Relaxed structures: Ag2SiTe3

Films of Ag2SiTe3 with (010) faces were cut to different thicknesses. Each has the bulk's composition, and bare surfaces. Indices refer to the conventional cell of the ordered crystal (Cm). The in-plane lattice was held at the bulk's, and all atoms relaxed.

Ag2SiTe3 (Imm2), relaxed in LDA (CP2K):
{"group": "Imm2", "cell": {"a": 4.344, "b": 12.894, "c": 6.244}, "sites": [["Ag", "4d", 0, 0.3376, 0.9994], ["Si", "2a", 0, 0, 0.974], ["Te", "2b", 0, 0.5, 0.7169], ["Te", "4d", 0, 0.1622, 0.7565]]}

The (010) surface of Ag2SiTe3 (Imm2), 6.5 Å film, relaxed in r2SCAN (our DFT code):
6
Lattice="4.3535 0.0006 0 -0.0008 6.4252 0 0 0 17.2045" pbc="T T F"
Te 2.177 1.688 6.401
Ag 0 0.188 7.071
Si 2.176 2.821 8.602
Te -0.001 4.369 8.602
Ag 0 0.188 10.133
Te 2.177 1.688 10.804

The (010) surface of Ag2SiTe3 (Imm2), 6.5 Å film, relaxed in PBEsol (our DFT code):
6
Lattice="4.3507 0.0004 0 -0.001 6.2774 0 0 0 17.2045" pbc="T T F"
Te 2.175 1.624 6.393
Ag 0 0.206 7.085
Si 2.175 2.756 8.602
Te -0.001 4.274 8.602
Ag 0 0.206 10.12
Te 2.175 1.624 10.811

The (010) surface of Ag2SiTe3 (Imm2), 6.5 Å film, relaxed in LDA (CP2K):
6
Lattice="4.3439 0.0006 0 -0.0008 6.2432 0 0 0 17.2045" pbc="T T F"
Te 2.172 1.612 6.4
Ag 0 0.21 7.108
Si 2.172 2.756 8.602
Te -0.001 4.233 8.602
Ag 0 0.21 10.097
Te 2.172 1.612 10.805

The (010) surface of Ag2SiTe3 (Imm2), 12.9 Å film, relaxed in r2SCAN (our DFT code):
12
Lattice="4.3535 0.0006 0 -0.0008 6.4252 0 0 0 23.6734" pbc="T T F"
Te 2.173 1.721 6.372
Ag 4.349 0.319 7.23
Si 2.178 2.915 8.521
Te 0.004 4.446 8.648
Te 2.178 1.605 10.662
Ag 0 6.361 10.694
Ag 2.177 3.148 12.979
Te 0.001 4.818 13.011
Te 2.181 1.234 15.025
Si 0.001 6.128 15.152
Ag 2.171 3.532 16.443
Te 4.349 4.934 17.301

The (010) surface of Ag2SiTe3 (Imm2), 12.9 Å film, relaxed in PBEsol (our DFT code):
12
Lattice="4.3507 0.0004 0 -0.001 6.2774 0 0 0 23.6734" pbc="T T F"
Te 2.174 1.641 6.453
Ag 4.349 0.395 7.405
Si 2.176 2.853 8.598
Te 0 4.331 8.675
Te 2.176 1.533 10.741
Ag -0.001 6.216 10.663
Te 0 4.671 12.932
Ag 2.175 3.077 13.011
Te 2.176 1.193 14.999
Si 0 5.991 15.075
Ag 2.173 3.533 16.268
Te 4.349 4.78 17.221

The (010) surface of Ag2SiTe3 (Imm2), 19.4 Å film, relaxed in r2SCAN (our DFT code):
18
Lattice="4.3535 0.0006 0 -0.0008 6.4252 0 0 0 30.1423" pbc="T T F"
Te 2.176 1.731 6.346
Ag 4.352 0.331 7.207
Si 2.176 2.927 8.494
Te 0 4.453 8.617
Te 2.177 1.62 10.637
Ag -0.001 6.379 10.646
Ag 2.177 3.172 12.943
Te 0 4.863 12.981
Te 2.177 1.341 15.071
Si 0 6.234 15.071
Ag 2.177 3.172 17.199
Te 0 4.863 17.161
Te 2.177 1.62 19.505
Ag -0.001 6.379 19.496
Te 0 4.453 21.525
Si 2.176 2.927 21.648
Ag 4.352 0.331 22.935
Te 2.176 1.731 23.796

The (010) surface of Ag2SiTe3 (Imm2), 19.4 Å film, relaxed in PBEsol (our DFT code):
18
Lattice="4.3507 0.0004 0 -0.001 6.2774 0 0 0 30.1423" pbc="T T F"
Te 2.174 1.638 6.443
Ag 4.349 0.385 7.397
Si 2.175 2.848 8.582
Te 0 4.338 8.698
Te 2.175 1.549 10.735
Ag -0.001 6.236 10.669
Ag 2.175 3.124 12.966
Te 0 4.74 12.973
Te 2.176 1.352 15.071
Si -0.001 6.111 15.071
Ag 2.175 3.124 17.177
Te 0 4.74 17.169
Te 2.175 1.549 19.407
Ag -0.001 6.236 19.473
Te 0 4.338 21.445
Si 2.175 2.848 21.561
Ag 4.349 0.385 22.745
Te 2.174 1.638 23.699
